Relaxed structures: amorphous Al0.7Sn0.3O1N0.43 on GaN

The learned potential PET-MAD made the insulator by melting and quenching. DFT then relaxed each cell, the stacks only partly.

A cell of the glass alone (Al35N21O51Sn15), relaxed in r2SCAN:
122
Lattice="11.8675 0.1481 -0.0241 0.1481 11.2464 -0.1709 -0.0241 -0.1709 11.3524" pbc="T T T"
O 0.255 3.892 0.128
O 0.24 0.328 0.355
Sn 4.731 4.77 0.407
N 2.73 4.904 0.423
Al 6.31 7.8 0.379
N 5.373 0.381 0.71
N 5.597 2.988 0.937
Al 0.779 7.268 0.931
O 8.993 7.095 0.963
O 2.499 7.978 1.032
Al 4.06 1.679 1.237
O 9.953 2.518 1.173
N 5.617 6.33 1.174
N 11.432 8.809 1.336
Al 9.156 8.919 1.28
N 7.227 9.004 1.49
O 2.62 0.487 1.643
Sn 7.165 11.096 1.709
Sn 1.49 4.088 1.767
N 9.232 10.671 2.035
O 0.442 5.965 2.148
O 3.312 2.857 2.438
Al 8.365 6.367 2.476
Sn 9.817 1.233 2.606
Sn 6.62 3.299 2.739
O 8.298 4.584 2.746
Al 3.172 8.18 2.722
O 7.7 1.644 2.813
Al 11.892 9.696 2.919
Al 5.311 6.504 2.995
N 0.66 2.9 3.107
O 4.894 8.367 3.067
O 11.647 0.23 3.185
Sn 1.531 1.031 3.204
O 7 6.999 3.348
Al 6.649 8.835 3.336
O 3.355 6.482 3.366
O 9.696 7.162 3.434
O 5.413 4.715 3.488
Al 11.224 6.293 3.497
N 1.804 9.138 3.487
O 6.279 10.673 3.526
O 5.363 2.163 4.093
Al 3.661 2.767 4.176
O 10.017 2.437 4.275
Al 8.969 3.93 4.303
O 10.546 4.856 4.299
O 11.137 9.046 4.421
Al 11.539 3.382 4.539
O 7.914 8.928 4.705
Al 6.193 0.744 4.885
N 2.558 1.417 4.858
O 0.454 6.464 4.898
Al 3.493 6.055 5.044
Al 9.588 8.262 4.955
N 7.389 3.718 5.169
Sn 1.177 8.365 5.214
Al 5.63 4.461 5.31
N 3.546 4.214 5.374
O 5.242 6.39 5.362
O 7.566 0.415 5.914
O 9.967 6.767 6.125
O 4.988 0.592 6.213
O 2.68 7.2 6.155
Al 7.801 9.976 6.164
Al 3.238 0.714 6.324
N 0.264 3.823 6.271
Al 11.468 5.818 6.264
N 9.427 9.223 6.742
O 0.854 9.566 6.761
Al 6.106 6.469 6.882
Sn 2.241 3.734 6.969
O 11.254 0.983 7.221
Sn 7.552 3.333 7.211
O 9.526 3.781 7.182
N 5.927 4.641 7.198
O 6.38 9.547 7.216
O 3.426 10.483 7.214
O 7.509 7.263 7.502
Al 5.265 10.838 7.499
O 3.092 2.017 7.599
Al 9.236 7.507 7.564
Sn 10.802 10.42 7.562
O 0.495 6.58 7.658
Al 2.298 6.779 7.841
Sn 11.134 2.842 7.883
N 2.913 5.147 8.374
O 5.188 6.897 8.377
Sn 1.936 9.891 8.502
Al 4.784 5.08 8.573
O 0.978 3.343 8.79
N 7.396 2.282 8.904
Al 6.56 8.002 8.903
O 9.373 11.138 8.866
O 2.714 8.059 8.984
N 9.85 7.066 9.166
Al 11.585 7.43 9.169
N 11.874 9.402 9.163
N 4.82 0.421 9.318
Al 3.203 1.376 9.261
O 1.659 0.501 9.38
Al 8.85 1.528 9.638
O 10.343 2.41 9.735
O 6.742 9.616 9.753
O 5.047 3.981 9.886
Al 8.282 10.361 10.031
Sn 1.492 4.765 10.142
O 7.219 7.054 10.287
Sn 6.089 1.797 10.441
N 0.78 6.637 10.511
Al 5.08 10.276 10.538
Al 8.904 6.336 10.566
O 2.969 10.033 10.582
Al 3.117 8.261 10.794
O 9.277 4.683 10.874
O 4.876 8.457 10.875
O 9.376 9.374 10.926
O 7.873 0.72 10.961
O 3.076 1.748 11.012
Sn 11.312 9.911 11.092
Al 1.904 0.307 11.284
Al 10.38 3.433 11.271

A cell of the glass alone (Al35N21O51Sn15), relaxed in r2SCAN:
122
Lattice="11.2478 0.4834 -0.199 0.4834 11.3388 0.2891 -0.199 0.2891 11.9178" pbc="T T T"
N 7.137 2.088 0.051
O 11.28 6.802 0.21
Sn 9.45 5.833 0.5
Al 5.201 9.031 0.588
O 1.152 8.929 0.682
N 10.023 3.817 0.768
Sn 6.079 0.397 0.874
O 1.769 0.48 0.867
N 7.26 4.822 0.923
O 2.703 6.587 1.12
Al 10.825 10.008 1.109
Al 0.611 2.948 1.296
O 1.98 3.88 1.488
O 6.837 9.673 1.466
Sn 8.222 3.09 1.56
Al 1.06 7.254 1.623
O 5.386 7.31 1.841
Al 3.749 11.175 1.91
O 4.513 1.049 2.052
O 4.199 9.474 2.095
O 8.851 6.601 2.212
O 10.971 8.658 2.227
Al 0.784 0.314 2.347
Al 2.675 5.219 2.259
O 10.91 11.434 2.256
Sn 6.155 5.571 2.54
O 0.461 1.96 2.79
O 4.229 4.911 3.038
Al 7.433 9.771 3.133
N 7.447 11.704 3.094
O 1.561 6.288 3.18
Al 4.774 8.278 3.254
N 9.017 2.585 3.361
O 6.485 3.29 3.366
O 11.031 4.974 3.436
O 2.661 11.062 3.45
Al 9.638 6.083 3.672
O 9.093 9.681 3.701
Sn 5.385 1.582 3.815
Al 10.702 3.296 3.791
Sn 9.4 11.803 3.793
Al 10.68 8.896 3.945
O 6.271 8.912 4.114
Al 7.896 3.57 4.525
O 10.604 7.268 4.476
O 3.566 1.69 4.569
N 6.313 5.938 4.569
O 8.68 5.135 4.731
Al 0.835 5.631 4.713
Al 2.53 0.328 4.776
N 4.2 7.478 4.839
O 0.623 9.335 4.995
Sn 4.444 5.29 5.115
O 10.602 3.179 5.467
O 2.493 5.173 5.496
Al 6.091 7.721 5.522
O 0.977 0.562 5.615
N 6.2 0.974 5.592
N 9.846 11.653 5.741
Al 11.538 11.022 5.985
O 7.31 3.67 6.148
N 3.823 10.429 6.073
O 4.735 3.488 6.179
Al 7.498 5.57 6.213
O 7.699 7.459 6.263
Sn 3.293 8.5 6.338
O 0.239 5.241 6.395
Al 0.583 2.017 6.59
Al 8.288 11.652 6.616
Al 6.188 2.446 6.789
O 5.34 8.491 7.099
Sn 5.485 10.954 7.05
O 1.922 2.918 7.151
O 5.859 5.766 7.154
O 7.563 10.158 7.155
Al 3.612 2.926 7.44
Al 10.317 6.364 7.369
N 2.105 7.442 7.536
N 10.19 8.166 7.51
Al 8.448 8.574 7.472
O 7.732 1.624 7.557
Sn 1.933 5.346 7.551
O 8.775 5.42 7.631
O 11.003 1.887 7.82
O 0.637 10.002 7.865
N 4.774 1.551 7.988
Al 9.291 2.029 8.208
Al 0.571 8.231 8.254
N 3.56 4.417 8.597
Al 5.165 5.376 8.696
O 0.299 5.501 8.857
O 4.929 10.272 8.964
Sn 5.742 8.433 9.145
N 7.783 8.364 9.222
Al 0.472 11.176 9.174
Al 8.361 4.926 9.267
O 9.977 11.801 9.44
O 4.637 6.856 9.549
N 8.955 3.084 9.702
O 6.619 4.779 9.725
Sn 4.448 0.635 9.814
O 0.867 8.05 10.079
O 2.921 2.225 10.428
Al 3.04 4.024 10.401
N 9.65 5.709 10.416
N 1.734 11.051 10.425
O 7.081 11.538 10.391
Al 0.302 6.27 10.521
Sn 8.257 1.239 10.633
O 1.953 5.475 10.706
Al 10.155 3.904 10.833
Sn 7.918 9.636 10.804
Al 1.564 1.242 11.068
Al 1.821 9.32 11.062
O 6.113 8.778 11.203
O 0.422 2.613 11.411
Al 6.113 4.308 11.429
Sn 3.556 6.604 11.368
O 3.506 8.655 11.365
N 4.378 4.72 11.483
N 9.165 10.77 11.992
N 4.707 11.283 12.015

A cell of the glass alone (Al35N21O51Sn15), relaxed in r2SCAN:
122
Lattice="11.1725 -0.114 -0.1096 -0.114 11.7089 0.0956 -0.1096 0.0956 11.7621" pbc="T T T"
N 4.961 2.252 0.486
Al 5.9 5.616 0.529
Sn 10.45 8.695 0.508
O 2.401 7.176 0.745
Al 7.407 8.345 0.747
Al 10.666 4.258 0.83
Sn 2.389 10.237 0.774
Al 0.283 1.066 0.929
O 7.044 4.29 0.923
O 5.911 7.438 0.92
O 7.39 10.097 0.959
N 1.917 0.372 1.195
O 0.229 2.772 1.304
Al 1.76 3.623 1.638
O 4.445 5.473 1.611
N 8.982 7.836 1.604
Sn 8.386 -0.027 1.693
Sn 4.17 7.62 1.81
N 0.816 9.118 1.918
O 10.338 11.409 1.921
N 3.936 9.634 1.957
O 9.46 4.254 2.114
O 7.661 1.791 2.294
Al 4.596 2.193 2.25
Al 7.822 3.585 2.287
N 0.802 5.101 2.253
O 2.915 2.753 2.56
Sn 1.424 7.036 2.673
Al 2.264 1.038 2.979
O 4.143 0.659 3.143
O 5.438 3.468 3.172
Al 0.325 10.5 3.194
Al 10.555 5.025 3.441
Al 4.634 5.156 3.356
Al 3.698 10.647 3.501
O 6.089 6.134 3.56
N 3.341 6.95 3.576
O 0.783 1.592 3.709
Sn 9.319 7.794 3.657
O 1.943 10.965 3.773
O 7.927 11.428 3.774
O 8.932 5.774 4.049
Al 7.701 1.518 4.106
O 7.77 3.44 4.07
N 0.015 6.943 4.137
N 10.215 9.698 4.398
O 9.244 1.466 4.922
Al 6.078 3.567 4.897
O 10.471 3.841 4.912
Al 10.997 1.836 4.988
Al 3.627 8.075 5.039
O 4.179 9.831 5.036
O 4.552 4.591 5.138
N 7.818 8.108 5.051
Al 9.251 11.342 5.111
O 6.281 1.788 5.209
Al 8.778 4.458 5.159
Sn 6.611 6.539 5.385
O 11.006 0.092 5.743
O 2.159 8.508 5.813
N 10.608 9.168 5.803
Sn 0.574 7.409 6.145
N 7.252 4.671 6.216
N 4.744 7.13 6.228
O 1.986 5.634 6.33
O 0.869 2.521 6.444
Al 3.752 5.503 6.405
O 8.206 10.823 6.48
Al 5.312 1.466 6.668
Sn 8.662 8.832 6.715
Al 3.724 10.458 6.71
N 3.653 2.15 6.785
O 10.513 5.873 6.786
Al 0.456 10.607 6.811
O 2.151 11.266 6.93
Al 2.108 1.394 7.103
Sn 0.533 4.39 7.078
O 5.241 11.41 7.085
O 6.603 9.056 7.532
Al 5.169 8.138 7.713
Al 6.853 10.812 7.665
N 5.948 2.541 8.017
O 3.772 9.195 8.045
O 4.075 4.971 8.069
Al 4.233 3.145 8.195
Sn 7.544 3.692 8.152
O 0.914 8.396 8.22
O 9.174 2.5 8.349
O 10.967 10.511 8.393
N 9.149 8.11 8.492
O 1.641 1.391 8.813
N 0.587 4.204 9.079
O 5.583 7.072 9.052
Al 2.392 8.759 9.146
Al 10.66 8.844 9.177
O 7.522 11.165 9.194
N 8.499 5.192 9.266
Al 4.207 6.016 9.507
Sn 7.687 7.142 9.511
O 3.374 3.003 9.717
Al 10.292 4.775 9.799
O 2.744 7.066 9.845
Al 1.533 2.875 9.987
Sn 0.742 11.607 9.972
Sn 9.155 1.822 10.215
O 7.241 2.951 10.323
N 2.065 10.113 10.466
Al 8.016 10.523 10.739
Sn 5.902 1.265 10.832
N -0.012 1.468 10.825
O 0.112 8.042 10.758
O 7.535 8.746 10.769
O 9.87 10.054 10.768
O 4.727 5.104 10.891
Al 7.795 4.471 11.057
Al 1.358 6.768 11.082
O 9.496 3.752 11.197
O 7.235 6.177 11.223
Al 3.882 3.547 11.332
O -0.002 5.619 11.348
N 8.154 0.573 11.454
O 2.147 3.758 11.674

A cell of the glass alone (Al35N21O51Sn15), relaxed in r2SCAN:
122
Lattice="11.1594 0.0062 -0.0446 0.0062 11.406 -0.1098 -0.0446 -0.1098 11.2616" pbc="T T T"
Sn 10.63 5.903 0.014
O 5.752 7.484 0.307
O 3.81 5.487 0.429
Sn 7.77 7.198 0.379
Al 7.369 10.451 0.362
N 7.791 0.878 0.58
Sn 10.349 9.245 0.722
Al 5.579 4.873 0.998
Al 4.789 8.783 1.079
N 1.54 0.434 1.218
Al 2.667 1.934 1.191
O 5.63 3.099 1.222
N 9.771 7.324 1.228
Al 0.132 1.67 1.337
O 7.356 5.321 1.266
N 5.946 10.196 1.605
O 10.147 4.606 1.719
O 8.843 10.316 1.726
O 1.316 2.93 1.872
O 3.978 1.357 2.111
Al 3.459 6.084 2.073
N 1.648 5.976 2.23
N 0.72 9.103 2.172
O 7.575 7.856 2.347
O 4.051 7.808 2.397
Al 0.642 4.486 2.481
Al 8.468 4.67 2.499
Sn 8.209 1.374 2.572
O 10.282 1.609 2.732
Al 4.912 11.329 2.741
N 4.749 4.848 2.764
Sn 1.595 10.728 2.877
Al 4.779 2.798 2.993
Al 9.253 7.374 3.087
Al 1.162 7.552 3.104
Sn 7.445 9.684 3.199
O 3.507 10.324 3.258
N 7.971 3.167 3.37
O 5.856 1.352 3.547
N 8.555 5.835 3.944
O 10.856 7.11 3.922
Al 4.089 8.657 4.105
O 8.039 0.122 4.156
Al -0.015 2.139 4.311
N 0.519 4.001 4.32
O 5.792 10.231 4.256
O 0.98 0.633 4.377
Al 5.109 5.554 4.397
O 2.314 8.077 4.355
N 3.511 2.806 4.452
N 8.573 8.548 4.534
O 5.688 7.238 4.553
Al 2.401 4.195 4.866
Al 6.471 0.539 5.048
Al 7.435 7.075 4.959
Al 7.6 3.464 5.128
Sn 10.247 5.411 5.108
O 3.543 5.556 5.189
O 6.265 4.646 5.47
O 0.457 9.729 5.577
O 3.858 9.136 5.853
O 10.696 1.726 5.972
O 7.054 1.995 6.034
O 9.091 3.882 6.039
Sn 9.982 8.628 5.989
O 5.023 0.441 6.108
Al 2.15 8.528 6.111
Al 0.516 0.136 6.17
Sn 3.572 1.85 6.206
O 2.283 4.09 6.637
N 10.561 6.734 6.614
O 2.226 0.413 6.683
O 7.677 6.655 6.65
Al 4.929 10.211 6.719
Al 3.343 5.606 7.018
O 2.263 6.968 6.979
Al 6.516 5.457 7.081
O 6.613 10.019 7.093
Al 9.995 2.88 7.171
O 4.943 5.943 7.673
O 1.717 9.13 7.819
O 0.19 11.205 7.816
Sn 6.254 2.064 7.998
N 9.382 8.905 8.016
N 4.198 2.371 8.058
O 7.083 4.127 8.094
O 10.967 4.117 8.061
Al 2.088 10.823 8.064
Al 1.551 4.13 8.182
O 4 10.463 8.197
Sn 9.63 6.809 8.435
O 9.658 2.195 8.746
Sn 7.466 9.376 8.743
Al 10.321 10.343 8.909
O 1.55 2.533 8.958
N 2.655 5.355 9.044
Sn 1.809 7.39 8.966
O 6.637 7.549 9.06
O 8.801 11.183 9.358
Al 3.145 1.81 9.526
Al 11.105 2.891 9.653
Sn 4.923 6.695 9.709
O 2.283 0.17 9.768
Al 7.47 4.489 9.783
N 0.031 7.017 9.794
Al 4.504 10.562 9.862
N 8.736 5.802 10.089
O 6.241 10.331 10.079
Al 8.898 1.398 10.221
N 3.312 7.969 10.259
O 5.868 4.963 10.396
O 4.495 0.874 10.509
O 7.828 2.926 10.477
N 0.107 9.934 10.473
Al 2.532 4.544 10.722
O 0.675 4.252 10.778
O 8.229 8.942 10.832
N 3.512 9.33 10.947
O 10.472 1.863 11.032
O 2.992 2.83 11.037
Al 1.752 10.489 10.987
Sn 6.175 1.801 11.061

A cell of the glass alone (Al35N21O51Sn15), relaxed in r2SCAN:
122
Lattice="11.759 -0.0532 0.017 -0.0532 11.6846 0.0354 0.017 0.0354 11.7345" pbc="T T T"
O 9.779 6.943 0.097
Al 11.297 2.086 0.186
N 0.983 6.795 0.184
N 6.811 7.987 0.205
O 4.366 9.707 0.44
O 7.468 3.049 0.452
Sn 11.152 5.514 0.525
N 11.61 0.235 0.564
Sn 6.66 10.132 0.789
O 7.911 5.392 0.979
N 3.981 5.978 0.992
Al 8.304 7.135 1.046
O 6.106 0.488 1.098
N 8.575 10.696 1.067
N 10.595 3.579 1.23
Al 3.011 10.81 1.191
Al 2.248 6.799 1.424
Sn 4.947 7.762 1.409
Al 8.703 3.861 1.569
O 3.012 3.022 1.751
O 11.496 9.017 1.795
O 2.859 8.314 2.129
Al 0.015 10.845 2.062
Al 3.356 4.58 2.319
O 10.987 5.95 2.517
O 1.914 5.599 2.625
O 8.89 7.687 2.621
N 6.038 8.995 2.551
O 1.695 11.046 2.57
O 4.087 11.586 2.576
Al 10.732 7.68 2.681
Al 8.81 11.257 2.793
Al 5.755 0.73 2.905
O 7.881 1.005 3.056
O 10.543 11.298 3.291
N 8.749 4.003 3.37
Sn 10.827 3.9 3.48
N 5.532 2.404 3.716
Al 2.678 8.479 3.903
O 8.237 10.001 3.898
Al 2.846 11.612 3.855
Sn 7.467 2.686 4.103
O 3.411 4.39 4.059
N 11.377 2.166 4.306
Al 8.84 8.413 4.252
Sn 5.157 9.53 4.256
Al 1.908 5.574 4.445
O 4.127 7.525 4.374
O 10.585 8.117 4.415
O 6 11.386 4.428
O 1.401 7.461 4.463
O 2.782 1.563 4.572
Al 10.698 0.52 4.835
Al 4.093 2.904 4.757
O 0.268 4.949 4.813
N 3.228 10.026 4.764
Al 1.157 2.003 5.273
Al 0.117 7.943 5.601
Sn 7.481 10.64 5.736
N 9.275 -0.015 5.898
O 0.424 0.446 5.871
O 8.186 8.329 5.86
O 8.048 2.493 5.988
Al 3.978 6.877 6.017
O 2.682 5.696 6.112
N 5.745 9.515 6.311
O 1.521 3.306 6.355
O 4.35 3.495 6.464
N 5.572 6.246 6.558
Al 0.199 4.764 6.677
O 0.21 6.609 6.8
Al 3.831 9.996 6.804
N 0.218 9.199 6.94
Al 8.476 1.089 7.041
O 2.833 11.399 7.019
Sn 6.699 7.767 7.056
O 3.388 8.208 7.06
Al 8.562 3.632 7.232
Al 2.811 4.268 7.243
N 10.185 4.419 7.247
Al 5.485 4.621 7.391
Sn 0.982 10.96 7.452
O 7.105 0.103 7.601
O 7.095 4.259 7.843
Al 0.216 7.801 8.126
O 8.968 2.172 8.294
O 1.321 4.61 8.302
O 4.088 4.83 8.574
Al 3.146 8.251 8.804
N 7.405 8.002 8.943
O 3.771 9.912 8.869
Sn 10.017 5.356 8.996
N 10.43 7.266 8.984
O 1.499 8.035 9.332
O 0.746 11.586 9.281
Al 7.079 11.505 9.368
Sn 9.21 8.729 9.536
O 8.664 10.809 9.645
Al 1.105 3.958 9.9
Al 8.641 2.401 9.976
O 8.632 4.218 10.135
N 4.433 7.676 10.057
O 7.177 1.384 10.211
Al 6.312 7.417 10.256
O 11.33 4.67 10.377
Al 4.515 9.687 10.402
O 6.059 10.529 10.423
Sn 4.083 5.63 10.508
O 6.139 5.618 10.494
N 10.689 9.57 10.566
N 1.094 2.318 10.817
O 2.549 4.459 10.844
Al 1.282 0.189 10.9
O 9.874 1.657 10.926
O 4.913 2.813 11.208
Al 7.328 4.638 11.261
Sn 0.461 8.637 11.315
Sn 9.871 11.26 11.329
Sn 2.997 2.516 11.65
O 1.768 10.113 11.634
O 2.955 0.5 11.667
Al 6.274 1.837 11.69
